Relaxed crystal structures

GdNiBi (F-43m), relaxed in PBE:
{"group": "F-43m", "cell": {"a": 6.538}, "sites": [["Gd", "4a", 0, 0, 0], ["Ni", "4c", 0.25, 0.25, 0.25], ["Bi", "4b", 0.5, 0.5, 0.5]]}

GdPtSi (I41md), relaxed in r2SCAN:
{"group": "I4_1md", "cell": {"a": 4.134, "c": 14.323}, "sites": [["Gd", "4a", 0, 0, 0], ["Pt", "4a", 0, 0, 0.5862], ["Si", "4a", 0, 0, 0.4191]]}
